Relaxed structures: amorphous Zn0.6Sn0.4O1.4 on GaN

The learned potential PET-MAD made the insulator by melting and quenching. DFT then relaxed each cell, the stacks only partly.

A periodic stack with two interfaces, and hydrogen caps where the channel is cut (Ga120H18N120O86Sn22Zn33), relaxed in r2SCAN:
399
Lattice="9.5674 5.5237 0 -9.5674 5.5237 0 0 0 46.9757" pbc="T T T"
Ga -3.228 5.512 0.042
Ga 6.348 5.493 0.028
Ga 4.78 8.243 0.038
Ga -1.622 2.752 0.058
Ga -9.543 5.53 0.088
Ga -6.375 5.49 0.103
Ga 1.571 8.251 0.052
N 4.776 4.536 0.618
N -1.611 4.603 0.629
N 1.601 4.599 0.634
N -6.393 7.346 0.618
N -0.026 7.322 0.643
N 3.184 7.334 0.621
N -3.209 7.362 0.602
N -1.591 10.103 0.606
N -0.01 1.861 0.662
N -4.784 4.559 0.683
N 6.369 7.334 0.671
N 1.599 10.096 0.698
Ga 3.19 1.849 2.576
Ga 0.003 1.85 2.602
Ga -4.781 4.596 2.618
Ga -1.593 4.608 2.588
Ga 1.597 4.606 2.573
Ga 4.777 4.588 2.564
Ga -3.197 7.374 2.565
Ga -0.008 7.357 2.587
Ga 3.188 7.356 2.579
Ga 6.378 7.36 2.61
Ga -1.597 10.12 2.578
Ga 1.596 10.121 2.624
N 0 0 3.237
N -4.784 2.762 3.237
N -1.595 2.762 3.237
N 1.595 2.762 3.237
N 4.784 2.762 3.237
N -6.378 5.524 3.237
N -3.189 5.524 3.237
N 0 5.524 3.237
N 3.189 5.524 3.237
N 6.378 5.524 3.237
N -1.595 8.286 3.237
N 1.595 8.286 3.237
Ga 0 0 5.194
Ga -4.784 2.762 5.194
Ga -1.595 2.762 5.194
Ga 1.595 2.762 5.194
Ga 4.784 2.762 5.194
Ga -6.378 5.524 5.194
Ga -3.189 5.524 5.194
Ga 0 5.524 5.194
Ga 3.189 5.524 5.194
Ga 6.378 5.524 5.194
Ga -1.595 8.286 5.194
Ga 1.595 8.286 5.194
N -3.189 1.841 5.835
N 0 1.841 5.835
N 3.189 1.841 5.835
N -7.973 4.603 5.835
N -4.784 4.603 5.835
N -1.595 4.603 5.835
N 1.595 4.603 5.835
N 4.784 4.603 5.835
N 7.973 4.603 5.835
N -3.189 7.365 5.835
N 0 7.365 5.835
N 3.189 7.365 5.835
Ga -3.189 1.841 7.792
Ga 0 1.841 7.792
Ga 3.189 1.841 7.792
Ga -7.973 4.603 7.792
Ga -4.784 4.603 7.792
Ga -1.595 4.603 7.792
Ga 1.595 4.603 7.792
Ga 4.784 4.603 7.792
Ga 7.973 4.603 7.792
Ga -3.189 7.365 7.792
Ga 0 7.365 7.792
Ga 3.189 7.365 7.792
N 0 0 8.432
N -4.784 2.762 8.432
N -1.595 2.762 8.432
N 1.595 2.762 8.432
N 4.784 2.762 8.432
N -6.378 5.524 8.432
N -3.189 5.524 8.432
N 0 5.524 8.432
N 3.189 5.524 8.432
N 6.378 5.524 8.432
N -1.595 8.286 8.432
N 1.595 8.286 8.432
Ga 0 0 10.389
Ga -4.784 2.762 10.389
Ga -1.595 2.762 10.389
Ga 1.595 2.762 10.389
Ga 4.784 2.762 10.389
Ga -6.378 5.524 10.389
Ga -3.189 5.524 10.389
Ga 0 5.524 10.389
Ga 3.189 5.524 10.389
Ga 6.378 5.524 10.389
Ga -1.595 8.286 10.389
Ga 1.595 8.286 10.389
N -3.189 1.841 11.029
N 0 1.841 11.029
N 3.189 1.841 11.029
N -7.973 4.603 11.029
N -4.784 4.603 11.029
N -1.595 4.603 11.029
N 1.595 4.603 11.029
N 4.784 4.603 11.029
N 7.973 4.603 11.029
N -3.189 7.365 11.029
N 0 7.365 11.029
N 3.189 7.365 11.029
H -3.189 1.841 12.049
H 0 1.841 12.049
H 3.189 1.841 12.049
H -7.973 4.603 12.049
H -1.595 4.603 12.049
H 4.784 4.603 12.049
H -3.189 7.365 12.049
H 0 7.365 12.049
H 3.189 7.365 12.049
H -3.189 1.841 16.009
H 0 1.841 16.009
H 3.189 1.841 16.009
H -7.973 4.603 16.009
H -1.595 4.603 16.009
H 4.784 4.603 16.009
H -3.189 7.365 16.009
H 0 7.365 16.009
H 3.189 7.365 16.009
N -3.189 1.841 17.029
N 0 1.841 17.029
N 3.189 1.841 17.029
N -7.973 4.603 17.029
N -4.784 4.603 17.029
N -1.595 4.603 17.029
N 1.595 4.603 17.029
N 4.784 4.603 17.029
N 7.973 4.603 17.029
N -3.189 7.365 17.029
N 0 7.365 17.029
N 3.189 7.365 17.029
Ga 0 0 17.669
Ga -4.784 2.762 17.669
Ga -1.595 2.762 17.669
Ga 1.595 2.762 17.669
Ga 4.784 2.762 17.669
Ga -6.378 5.524 17.669
Ga -3.189 5.524 17.669
Ga 0 5.524 17.669
Ga 3.189 5.524 17.669
Ga 6.378 5.524 17.669
Ga -1.595 8.286 17.669
Ga 1.595 8.286 17.669
N 0 0 19.626
N -4.784 2.762 19.626
N -1.595 2.762 19.626
N 1.595 2.762 19.626
N 4.784 2.762 19.626
N -6.378 5.524 19.626
N -3.189 5.524 19.626
N 0 5.524 19.626
N 3.189 5.524 19.626
N 6.378 5.524 19.626
N -1.595 8.286 19.626
N 1.595 8.286 19.626
Ga -3.189 1.841 20.266
Ga 0 1.841 20.266
Ga 3.189 1.841 20.266
Ga -7.973 4.603 20.266
Ga -4.784 4.603 20.266
Ga -1.595 4.603 20.266
Ga 1.595 4.603 20.266
Ga 4.784 4.603 20.266
Ga 7.973 4.603 20.266
Ga -3.189 7.365 20.266
Ga 0 7.365 20.266
Ga 3.189 7.365 20.266
N -3.189 1.841 22.223
N 0 1.841 22.223
N 3.189 1.841 22.223
N -7.973 4.603 22.223
N -4.784 4.603 22.223
N -1.595 4.603 22.223
N 1.595 4.603 22.223
N 4.784 4.603 22.223
N 7.973 4.603 22.223
N -3.189 7.365 22.223
N 0 7.365 22.223
N 3.189 7.365 22.223
Ga 0 0 22.863
Ga -4.784 2.762 22.863
Ga -1.595 2.762 22.863
Ga 1.595 2.762 22.863
Ga 4.784 2.762 22.863
Ga -6.378 5.524 22.863
Ga -3.189 5.524 22.863
Ga 0 5.524 22.863
Ga 3.189 5.524 22.863
Ga 6.378 5.524 22.863
Ga -1.595 8.286 22.863
Ga 1.595 8.286 22.863
N 0 0 24.82
N -4.784 2.762 24.82
N -1.595 2.762 24.82
N 1.595 2.762 24.82
N 4.784 2.762 24.82
N -6.378 5.524 24.82
N -3.189 5.524 24.82
N 0 5.524 24.82
N 3.189 5.524 24.82
N 6.378 5.524 24.82
N -1.595 8.286 24.82
N 1.595 8.286 24.82
Ga 4.787 4.602 25.45
Ga -3.186 1.845 25.456
Ga 0.001 1.845 25.49
Ga 3.185 1.84 25.483
Ga -7.969 4.61 25.481
Ga -4.784 4.609 25.469
Ga -1.599 4.605 25.465
Ga 1.594 4.601 25.457
Ga 7.981 4.613 25.468
Ga -3.187 7.368 25.464
Ga 0.001 7.37 25.453
Ga 3.187 7.371 25.457
N -3.188 1.857 27.389
N -7.948 4.629 27.443
N -4.776 4.63 27.422
N -1.605 4.633 27.4
N 1.604 4.62 27.402
N 4.793 4.612 27.392
N 8.007 4.651 27.418
N -3.18 7.401 27.419
N 0.005 7.4 27.392
N 3.185 7.392 27.415
N 0.013 1.871 27.455
N 3.184 1.851 27.454
Ga -4.763 2.785 28.017
Ga 4.789 2.783 28.031
Ga -0.006 5.547 28.011
Ga 3.203 5.54 27.985
Ga 6.398 5.549 28.02
Ga -1.58 8.33 28.022
Ga 1.587 8.309 28.034
Ga 0.027 0.043 28.111
Ga -1.612 2.786 28.082
Ga 1.596 2.799 28.09
Ga -6.357 5.536 28.114
Ga -3.182 5.553 28.055
O 6.304 5.49 29.847
O 0.021 5.603 29.83
O 4.719 2.763 29.917
O -1.664 2.854 29.875
O 3.25 5.564 29.866
O -3.235 5.682 29.915
O 1.539 8.318 29.947
O 4.778 8.28 29.872
O -1.539 8.435 29.874
O 1.616 2.919 29.98
O -9.318 5.505 29.961
O -6.23 5.485 30.002
Zn 1.526 6.431 30.723
Zn 3.176 9.193 30.842
Zn -0.143 3.537 30.858
Zn -1.528 6.41 30.879
Sn 4.967 6.518 30.945
Zn 6.403 3.816 30.988
Sn -0.041 9.325 30.999
Zn -2.953 3.755 31.07
Sn 3.176 3.761 31.11
Sn -4.73 6.499 31.117
Zn 1.499 1.039 31.245
O 4.755 4.733 31.947
O 3.231 1.919 31.998
O -1.369 4.688 31.952
O 3.464 7.523 32.047
O 1.804 4.944 32.118
O -3.114 7.522 32.062
O -0.191 7.598 32.134
O -3.32 1.979 32.184
O 1.52 10.105 32.215
O -4.444 4.828 32.257
O -1.551 10.008 32.282
O 0.187 1.987 32.467
Zn -1.598 1.199 32.84
Zn -4.803 3.016 33.231
Zn -0.051 5.09 33.219
Zn 2.786 6.225 33.333
Sn -1.682 8.227 33.469
Zn -3.574 5.54 33.963
Zn 0.98 2.51 34.185
Sn 1.425 9.913 34.205
O -1.684 6.337 34.307
O 3.045 8.866 34.532
O 1.179 5.92 34.617
O 4.112 5.821 34.715
O -3.872 3.66 34.79
O 7.514 6.698 34.779
O -0.192 8.975 34.816
O -0.563 3.734 34.895
O -2.774 9.043 34.931
Zn 5.985 5.424 35.033
O -8.116 6.171 35.098
O -4.673 6.609 35.1
O 2.54 3.199 35.219
Sn -2.24 2.914 35.848
Sn 2.667 5.153 35.949
Sn -0.56 5.652 35.905
Sn -6.257 7.061 36.224
Sn 4.051 8.7 36.319
Sn -1.609 9.136 36.627
O -2.237 4.85 36.745
Zn 0.142 0.838 36.813
O 6.512 5.099 36.909
Zn -3.835 5.933 36.856
O 2.846 7.199 36.906
O -5.696 5.033 37.013
O -3.811 2.461 37.087
O 0.929 4.953 37.071
O -0.968 7.221 37.143
O 1.737 1.74 37.523
O -0.151 10.161 37.509
O -1.071 2.302 37.556
O -4.75 7.689 37.585
O 3.533 4.687 37.719
Zn 0.633 3.389 38.102
Sn 5.402 4.377 38.379
Zn 2.511 6.194 38.554
O -2.31 8.797 38.612
Zn -2.757 2.099 38.729
O 0.776 6.409 39.342
Sn -1.206 6.901 39.255
Zn 1.931 1.384 39.407
O 5.559 6.237 39.367
Zn -0.585 9.956 39.422
Zn -4.61 7.326 39.568
O -3.032 6.322 39.816
O 1.574 3.282 39.857
O -6.001 6.163 39.968
O 4.915 3.68 40.22
O -3.609 3.261 40.267
O -1.11 4.854 40.383
O -8.482 5.428 40.425
O 3.027 6.088 40.548
O -0.415 8.288 40.531
O 7.915 5.55 40.614
O 2.93 8.625 40.56
Sn 4.635 7.344 40.799
Zn 3.102 4.101 40.951
Zn 0.183 3.743 41.102
Sn 1.336 7.347 41.053
Zn 6.349 4.686 41.397
Sn -2.885 4.927 41.361
Sn -6.578 5.007 41.43
Sn -0.189 0.458 41.923
O -4.716 5.516 42.268
O -0.004 2.419 42.382
O 5.294 6.427 42.439
O 2.976 3.836 42.827
O 1.03 6.469 42.76
O -2.076 6.075 42.857
O -7.537 6.153 42.901
O 0.115 9.691 42.897
O -3.153 3.537 43.041
O 6.225 3.677 43.001
O 3.121 9.224 43.076
O 7.992 6.188 43.387
Zn 2.935 2.17 43.896
Zn -3.203 7.395 43.878
Zn 4.649 4.428 44.027
Zn 1.759 4.953 44.018
Sn 6.394 7.224 44.008
Sn -4.776 4.452 44.066
Zn -1.778 9.883 44.065
Zn -0.059 7.263 44.167
Sn 1.592 10.05 44.234
Zn -1.687 4.721 44.28
Zn -0.045 2 44.372
O -4.896 8.037 44.969
O -4.594 2.725 45.144
O 1.527 2.866 45.101
O -0.016 5.431 45.076
O 3.295 5.398 45.095
O -1.608 8.178 45.051
O -1.691 2.791 45.156
O -6.295 5.26 45.225
O -3.376 5.474 45.155
O 6.235 5.542 45.161
O 1.318 8.339 45.212
O 0.305 0.177 45.259
Ga -4.814 8.231 46.838
Ga 1.59 2.768 46.943
Ga 3.207 5.488 46.896
Ga -1.594 8.25 46.927
Ga 0.011 5.486 46.951

A periodic stack with two interfaces, and hydrogen caps where the channel is cut (Ga120H18N120O86Sn22Zn33), relaxed in r2SCAN:
399
Lattice="9.5674 5.5237 0 -9.5674 5.5237 0 0 0 48.5851" pbc="T T T"
Ga -1.541 2.773 0.049
Ga 1.648 2.762 0
Ga -3.125 5.53 0.041
Ga 3.238 5.51 0.001
Ga -4.727 8.256 0.031
Ga -1.563 8.312 0.027
Ga 1.627 8.292 0.048
N -3.15 1.844 0.625
N 0.052 1.832 0.63
N -7.944 4.604 0.649
N -4.745 4.586 0.574
N 4.843 4.605 0.593
N -6.343 7.353 0.648
N 0.032 7.357 0.608
N 3.229 7.359 0.627
N -1.551 10.147 0.647
N -1.533 4.609 0.67
N 1.653 4.597 0.652
N -3.126 7.362 0.687
Ga -3.187 1.84 2.578
Ga 0.009 1.838 2.588
Ga -7.971 4.608 2.594
Ga -4.781 4.599 2.563
Ga -1.585 4.606 2.604
Ga 1.602 4.601 2.595
Ga 4.795 4.605 2.569
Ga 7.976 4.61 2.589
Ga -6.376 7.363 2.588
Ga -3.181 7.366 2.612
Ga 0.001 7.362 2.583
Ga 3.197 7.364 2.587
N 0 0 3.237
N -4.784 2.762 3.237
N -1.595 2.762 3.237
N 1.595 2.762 3.237
N 4.784 2.762 3.237
N -6.378 5.524 3.237
N -3.189 5.524 3.237
N 0 5.524 3.237
N 3.189 5.524 3.237
N 6.378 5.524 3.237
N -1.595 8.286 3.237
N 1.595 8.286 3.237
Ga 0 0 5.194
Ga -4.784 2.762 5.194
Ga -1.595 2.762 5.194
Ga 1.595 2.762 5.194
Ga 4.784 2.762 5.194
Ga -6.378 5.524 5.194
Ga -3.189 5.524 5.194
Ga 0 5.524 5.194
Ga 3.189 5.524 5.194
Ga 6.378 5.524 5.194
Ga -1.595 8.286 5.194
Ga 1.595 8.286 5.194
N -3.189 1.841 5.835
N 0 1.841 5.835
N 3.189 1.841 5.835
N -7.973 4.603 5.835
N -4.784 4.603 5.835
N -1.595 4.603 5.835
N 1.595 4.603 5.835
N 4.784 4.603 5.835
N 7.973 4.603 5.835
N -3.189 7.365 5.835
N 0 7.365 5.835
N 3.189 7.365 5.835
Ga -3.189 1.841 7.791
Ga 0 1.841 7.791
Ga 3.189 1.841 7.791
Ga -7.973 4.603 7.791
Ga -4.784 4.603 7.791
Ga -1.595 4.603 7.791
Ga 1.595 4.603 7.791
Ga 4.784 4.603 7.791
Ga 7.973 4.603 7.791
Ga -3.189 7.365 7.791
Ga 0 7.365 7.791
Ga 3.189 7.365 7.791
N 0 0 8.432
N -4.784 2.762 8.432
N -1.595 2.762 8.432
N 1.595 2.762 8.432
N 4.784 2.762 8.432
N -6.378 5.524 8.432
N -3.189 5.524 8.432
N 0 5.524 8.432
N 3.189 5.524 8.432
N 6.378 5.524 8.432
N -1.595 8.286 8.432
N 1.595 8.286 8.432
Ga 0 0 10.389
Ga -4.784 2.762 10.389
Ga -1.595 2.762 10.389
Ga 1.595 2.762 10.389
Ga 4.784 2.762 10.389
Ga -6.378 5.524 10.389
Ga -3.189 5.524 10.389
Ga 0 5.524 10.389
Ga 3.189 5.524 10.389
Ga 6.378 5.524 10.389
Ga -1.595 8.286 10.389
Ga 1.595 8.286 10.389
N -3.189 1.841 11.029
N 0 1.841 11.029
N 3.189 1.841 11.029
N -7.973 4.603 11.029
N -4.784 4.603 11.029
N -1.595 4.603 11.029
N 1.595 4.603 11.029
N 4.784 4.603 11.029
N 7.973 4.603 11.029
N -3.189 7.365 11.029
N 0 7.365 11.029
N 3.189 7.365 11.029
H -3.189 1.841 12.049
H 0 1.841 12.049
H 3.189 1.841 12.049
H -7.973 4.603 12.049
H -1.595 4.603 12.049
H 4.784 4.603 12.049
H -3.189 7.365 12.049
H 0 7.365 12.049
H 3.189 7.365 12.049
H -3.189 1.841 16.009
H 0 1.841 16.009
H 3.189 1.841 16.009
H -7.973 4.603 16.009
H -1.595 4.603 16.009
H 4.784 4.603 16.009
H -3.189 7.365 16.009
H 0 7.365 16.009
H 3.189 7.365 16.009
N -3.189 1.841 17.029
N 0 1.841 17.029
N 3.189 1.841 17.029
N -7.973 4.603 17.029
N -4.784 4.603 17.029
N -1.595 4.603 17.029
N 1.595 4.603 17.029
N 4.784 4.603 17.029
N 7.973 4.603 17.029
N -3.189 7.365 17.029
N 0 7.365 17.029
N 3.189 7.365 17.029
Ga 0 0 17.669
Ga -4.784 2.762 17.669
Ga -1.595 2.762 17.669
Ga 1.595 2.762 17.669
Ga 4.784 2.762 17.669
Ga -6.378 5.524 17.669
Ga -3.189 5.524 17.669
Ga 0 5.524 17.669
Ga 3.189 5.524 17.669
Ga 6.378 5.524 17.669
Ga -1.595 8.286 17.669
Ga 1.595 8.286 17.669
N 0 0 19.626
N -4.784 2.762 19.626
N -1.595 2.762 19.626
N 1.595 2.762 19.626
N 4.784 2.762 19.626
N -6.378 5.524 19.626
N -3.189 5.524 19.626
N 0 5.524 19.626
N 3.189 5.524 19.626
N 6.378 5.524 19.626
N -1.595 8.286 19.626
N 1.595 8.286 19.626
Ga -3.189 1.841 20.266
Ga 0 1.841 20.266
Ga 3.189 1.841 20.266
Ga -7.973 4.603 20.266
Ga -4.784 4.603 20.266
Ga -1.595 4.603 20.266
Ga 1.595 4.603 20.266
Ga 4.784 4.603 20.266
Ga 7.973 4.603 20.266
Ga -3.189 7.365 20.266
Ga 0 7.365 20.266
Ga 3.189 7.365 20.266
N -3.189 1.841 22.223
N 0 1.841 22.223
N 3.189 1.841 22.223
N -7.973 4.603 22.223
N -4.784 4.603 22.223
N -1.595 4.603 22.223
N 1.595 4.603 22.223
N 4.784 4.603 22.223
N 7.973 4.603 22.223
N -3.189 7.365 22.223
N 0 7.365 22.223
N 3.189 7.365 22.223
Ga 0 0 22.863
Ga -4.784 2.762 22.863
Ga -1.595 2.762 22.863
Ga 1.595 2.762 22.863
Ga 4.784 2.762 22.863
Ga -6.378 5.524 22.863
Ga -3.189 5.524 22.863
Ga 0 5.524 22.863
Ga 3.189 5.524 22.863
Ga 6.378 5.524 22.863
Ga -1.595 8.286 22.863
Ga 1.595 8.286 22.863
N 0 0 24.82
N -4.784 2.762 24.82
N -1.595 2.762 24.82
N 1.595 2.762 24.82
N 4.784 2.762 24.82
N -6.378 5.524 24.82
N -3.189 5.524 24.82
N 0 5.524 24.82
N 3.189 5.524 24.82
N 6.378 5.524 24.82
N -1.595 8.286 24.82
N 1.595 8.286 24.82
Ga -3.195 1.844 25.47
Ga -0.006 1.838 25.487
Ga 3.177 1.84 25.502
Ga -7.98 4.612 25.478
Ga -4.792 4.605 25.489
Ga -1.603 4.601 25.452
Ga 1.591 4.592 25.477
Ga 4.785 4.606 25.462
Ga 7.972 4.611 25.478
Ga -3.198 7.366 25.453
Ga -0.002 7.369 25.455
Ga 3.186 7.365 25.46
N -0.07 1.823 27.439
N -1.643 4.61 27.396
N 1.546 4.573 27.432
N 4.764 4.623 27.401
N 7.938 4.614 27.436
N -3.242 7.373 27.391
N -0.036 7.376 27.413
N 3.141 7.363 27.405
N 6.334 7.382 27.413
N 1.543 10.141 27.424
N 3.13 1.845 27.467
N -4.824 4.611 27.451
Ga -1.645 2.777 28.042
Ga 4.731 2.782 28.037
Ga -3.231 5.542 28.04
Ga -0.049 5.518 27.985
Ga 3.153 5.509 28.023
Ga -1.657 8.291 28.008
Ga 1.567 8.304 28.004
Ga -6.427 5.521 28.141
Ga 6.347 5.547 28.064
Ga 9.521 5.524 28.128
Ga 4.727 8.287 28.072
Ga 1.508 2.72 28.165
O 4.864 2.929 29.863
O -1.88 2.95 29.9
O -6.541 5.379 29.938
O 3.136 5.408 29.862
O -0.191 5.583 29.859
O -3.103 5.719 29.892
O 6.409 5.674 29.927
O 4.61 8.071 29.895
O -1.678 8.241 29.873
O 1.517 8.3 29.912
O 1.183 2.732 29.967
O -0.063 11.006 30.01
Zn 1.689 4.396 30.741
Zn 4.774 4.684 30.88
Zn 3.084 7.153 30.901
Sn -0.064 7.377 30.91
Sn -8.023 4.737 31.044
Sn -3.388 7.464 31.022
Sn 6.183 7.464 31.02
Sn -1.753 4.671 31.085
Zn 7.883 4.781 31.208
Zn 0.064 1.995 31.484
O 1.416 6.417 31.94
O -3.325 3.762 32.008
O 4.667 6.407 32.014
O -1.689 6.595 32.008
O -0.142 9.1 31.97
O -1.787 1.175 32.134
O 6.256 3.731 32.052
O -0.219 3.97 32.186
O -4.742 6.627 32.227
O 2.558 3.902 32.483
Zn -4.973 4.679 32.501
O -8.081 6.295 32.493
O 2.702 9.449 32.515
Zn 3.185 2.08 32.67
Sn 1.15 5.026 33.497
Zn -0.977 8.11 33.718
Zn 4.023 6.642 33.858
Zn 6.925 6.769 33.882
Zn 5.649 3.746 33.961
Sn -7.773 4.852 34.21
O 5.415 7.773 34.378
O 4.074 2.581 34.522
O -5.399 5.127 34.454
O -0.052 6.539 34.51
O -0.197 9.813 34.504
O 2.515 5.984 34.716
O 6.657 5.151 34.819
O -2.667 7.93 34.823
O 0.577 3.89 35.063
Sn -4.198 6.59 35.196
O 2.392 8.767 35.317
Zn 2.213 2.734 35.455
Zn -5.136 3.433 35.472
O -7.845 6.338 35.523
Zn -1 5.07 35.674
O -2.883 5.123 35.913
Sn 1.302 7.224 35.98
Sn -1.545 9.893 36.086
O -0.099 8.566 36.874
O -0.971 0.574 37.038
O -4.754 6.67 37.134
Zn -8.638 5.908 37.217
O 0.038 5.887 37.237
O 2.474 3.179 37.323
O -4.934 3.24 37.351
O 6.652 4.152 37.544
O 2.438 6.54 37.596
Zn -3.839 4.872 37.668
Zn -1.483 2.097 38.08
Sn 1.325 4.571 38.102
Zn -3.801 8.09 38.133
Zn -6.407 7.102 38.35
Zn -0.577 7.501 38.412
O -0.255 3.37 38.635
Sn 3.954 7.425 38.631
Zn 6.439 5.528 38.847
O -7.69 5.751 38.802
O -3.098 2.068 39.148
O -2.305 7.432 39.227
O 4.533 5.686 39.433
O -3.629 5.016 39.52
O -5.147 7.958 39.564
O 1.741 4.449 40.045
O 3.138 8.506 40.035
Zn 1.574 9.731 39.952
O -0.027 8.581 40.081
Zn 3.603 4.02 40.383
Zn 0.167 3.343 40.59
O 7.1 5.034 40.648
Sn -3.302 3.497 40.732
Zn -4.362 6.493 40.746
Sn -1.909 8.678 40.719
Zn 5.479 5.92 41.403
O -1.535 3.583 41.581
O -7.566 4.61 41.879
O 5.232 7.715 41.876
O 0.447 1.966 41.965
O -4.454 4.812 41.95
O -3.176 7.761 41.95
Zn 3.588 8.96 41.964
O 4.407 4.537 42.113
O -5.912 7.318 42.075
Sn -7.596 6.443 42.511
Zn -1.107 2.505 43.14
Sn 4.875 2.98 43.221
Zn -3.935 4.951 43.738
O -4.455 6.723 44.422
O 3.094 8.966 44.449
O -1.46 1.059 44.542
O -2.751 3.661 44.51
O -7.848 6.336 44.51
O -3.053 9.108 44.514
O 3.29 3.37 44.554
O 0.139 3.662 44.592
O 1.82 6.331 44.564
Zn 0.16 7.364 44.642
O 0.039 9.289 44.606
O -1.495 6.429 44.662
Sn 1.852 4.454 45.466
Sn -7.85 4.571 45.516
Sn 7.968 4.723 45.459
Sn -1.379 4.625 45.646
Zn 0.152 1.835 45.677
Zn -2.946 1.998 45.732
Zn -6.184 7.264 45.749
Sn -3.03 7.398 45.716
Sn 3.176 7.385 45.696
O 1.711 2.776 46.722
O 0.232 5.322 46.728
O -9.476 5.479 46.677
O -6.518 5.532 46.717
O 3.138 5.578 46.71
O 6.684 5.701 46.687
O 4.854 7.93 46.661
O -1.439 2.874 46.793
O -2.802 5.632 46.803
O -4.63 7.937 46.836
O 1.758 8.379 46.768
O -1.668 8.521 46.763
Ga -6.354 5.521 48.547
Ga 6.442 5.533 48.509
Ga 4.83 8.254 48.526
Ga -9.527 5.52 48.576
Ga 0.067 5.503 48.574
